Relaxed crystal structures

Ca(NH2)2 (C2/m), relaxed in r2SCAN+rVV10:
{"group": "C2/m", "cell": {"a": 5.783, "b": 3.914, "c": 5.682, "beta": 86.58}, "sites": [["Ca", "2a", 0, 0, 0], ["N", "4i", 0.3394, 0, 0.2317], ["H", "4i", 0.2326, 0, 0.3819], ["H", "4i", 0.4983, 0, 0.3021]]}
